Relaxed crystal structures

AlV4O8 (R3m), relaxed in r2SCAN+U:
{"group": "R3m", "cell": {"a": 5.827, "c": 14.224}, "sites": [["Al", "3a", 0, 0, 0], ["V", "3a", 0, 0, 0.6184], ["V", "9b", 0.8282, 0.1718, 0.7932], ["O", "3a", 0, 0, 0.8735], ["O", "9b", 0.1637, 0.8363, 0.7086], ["O", "3a", 0, 0, 0.3884], ["O", "9b", 0.5169, 0.4831, 0.8754]]}

BeV2O6 (P-1), relaxed in r2SCAN+U:
{"group": "P-1", "cell": {"a": 14.558, "b": 5.5, "c": 7.368, "alpha": 92.57, "beta": 101.31, "gamma": 100.91}, "sites": [["Be", "2i", 0.9729, 0.7499, 0.2236], ["Be", "2i", 0.4147, 0.9388, 0.2317], ["V", "2i", 0.0752, 0.3022, 0.2286], ["V", "2i", 0.3083, 0.3839, 0.2424], ["V", "2i", 0.6315, 0.1133, 0.2284], ["V", "2i", 0.7546, 0.6802, 0.2442], ["O", "2i", 0.0197, 0.0334, 0.2913], ["O", "2i", 0.0324, 0.5459, 0.296], ["O", "2i", 0.8678, 0.6845, 0.3093], ["O", "2i", 0.3738, 0.6703, 0.2953], ["O", "2i", 0.3695, 0.163, 0.3024], ["O", "2i", 0.2053, 0.3455, 0.3286], ["O", "2i", 0.6792, 0.4278, 0.3128], ["O", "2i", 0.7229, 0.9512, 0.3217], ["O", "2i", 0.5308, 1.0105, 0.2956], ["O", "2i", 0.9355, 0.7139, 0.0008], ["O", "2i", 0.2734, 0.3447, -0.0059], ["O", "2i", 0.3868, 0.9146, 0]]}

BeV2O6 (P-1), relaxed in r2SCAN+U:
{"group": "P-1", "cell": {"a": 7.597, "b": 5.938, "c": 6.426, "alpha": 105.51, "beta": 92.68, "gamma": 74.3}, "sites": [["Be", "2i", 0.7517, 0.9336, 0.8433], ["V", "2i", 0.8424, 0.2897, 0.2455], ["V", "2i", 0.6381, 0.8858, 0.2866], ["O", "2i", 0.7668, 0.1052, 0.3761], ["O", "2i", 0.7173, 0.5972, 0.3381], ["O", "2i", 0.0662, 0.255, 0.277], ["O", "2i", 0.4083, 1.0064, 0.3235], ["O", "2i", 0.8016, 0.1807, 0.9883], ["O", "2i", 0.6751, 0.828, 1.0255]]}

BeV2O6 (P-1), relaxed in r2SCANh:
{"group": "P-1", "cell": {"a": 7.558, "b": 5.906, "c": 6.509, "alpha": 105.84, "beta": 92.79, "gamma": 74.42}, "sites": [["Be", "2i", 0.7516, 0.9345, 0.8439], ["V", "2i", 0.8424, 0.2902, 0.245], ["V", "2i", 0.6388, 0.8837, 0.2776], ["O", "2i", 0.7634, 0.1071, 0.3722], ["O", "2i", 0.7202, 0.5995, 0.336], ["O", "2i", 0.0661, 0.2526, 0.2775], ["O", "2i", 0.4107, 0.001, 0.3166], ["O", "2i", 0.8026, 0.1816, 0.9917], ["O", "2i", 0.6767, 0.8232, 0.0213]]}

HfV2O7 (Pmmn), relaxed in r2SCAN+U:
{"group": "Pmmn", "origin": 2, "cell": {"a": 5.653, "b": 7.763, "c": 6.855}, "sites": [["Hf", "2a", 0.25, 0.25, 0.2224], ["V", "4e", 0.25, 0.0415, 0.7378], ["O", "2a", 0.25, 0.25, 0.6159], ["O", "4e", 0.25, 0.0877, 0.9756], ["O", "8g", 0.0055, 0.5754, 0.6895]]}

ThV2O7 (Pmmn), relaxed in r2SCAN+U:
{"group": "Pmmn", "origin": 2, "cell": {"a": 6.116, "b": 8.024, "c": 7.164}, "sites": [["Th", "2a", 0.25, 0.25, 0.243], ["V", "4e", 0.25, 0.0474, 0.7438], ["O", "2a", 0.25, 0.25, 0.6222], ["O", "4e", 0.25, 0.0806, 0.9733], ["O", "8g", 0.025, 0.5631, 0.6887]]}

ThV2O7 (P21/m), relaxed in r2SCAN+U:
{"group": "P2_1/m", "cell": {"a": 6.097, "b": 8.066, "c": 7.03, "beta": 96.89}, "sites": [["Th", "2e", 0.2862, 0.25, 0.25], ["V", "4f", 0.2152, 0.0473, 0.7376], ["O", "2e", 0.2302, 0.25, 0.6204], ["O", "4f", 0.2632, 0.0812, 0.9725], ["O", "4f", -0.0322, 0.5497, 0.6927], ["O", "4f", 0.4174, 0.573, 0.6709]]}

MgV2O6 (P-1), relaxed in r2SCAN+U:
{"group": "P-1", "cell": {"a": 8.236, "b": 5.891, "c": 7.067, "alpha": 105.66, "beta": 89.7, "gamma": 76.68}, "sites": [["Mg", "2i", 0.7593, 0.9376, 0.8327], ["V", "2i", 0.8324, 0.3098, 0.2569], ["V", "2i", 0.6357, 0.8836, 0.2727], ["O", "2i", 0.7361, 0.1264, 0.3609], ["O", "2i", 0.7254, 0.6206, 0.3487], ["O", "2i", 0.0319, 0.2668, 0.3054], ["O", "2i", 0.4285, -0.0259, 0.3191], ["O", "2i", 0.8191, 0.2173, 0.0167], ["O", "2i", 0.6732, 0.808, 0.0323]]}

BeV2O6 (C2/c), relaxed in r2SCAN+U:
{"group": "C2/c", "cell": {"a": 10.2, "b": 11.101, "c": 5.484, "beta": 119.12}, "sites": [["Be", "4e", 0, 0.2227, 0.25], ["V", "8f", 0.2206, 0.414, 0.701], ["O", "8f", 0.107, 0.137, 0.1833], ["O", "8f", 0.0991, 0.3079, 0.5176], ["O", "8f", 0.1919, 0.4612, 0.9819]]}

BeV2O6 (P43212), relaxed in r2SCAN+U:
{"group": "P4_32_12", "cell": {"a": 5.304, "c": 22.066}, "sites": [["Be", "4a", 0.2837, 0.2837, 0], ["V", "8b", 0.196, 0.7843, 0.0802], ["O", "8b", 0.2482, 0.067, 0.0511], ["O", "8b", 0.3778, 0.7397, 0.1462], ["O", "8b", 0.7576, 0.9386, 0.2198]]}
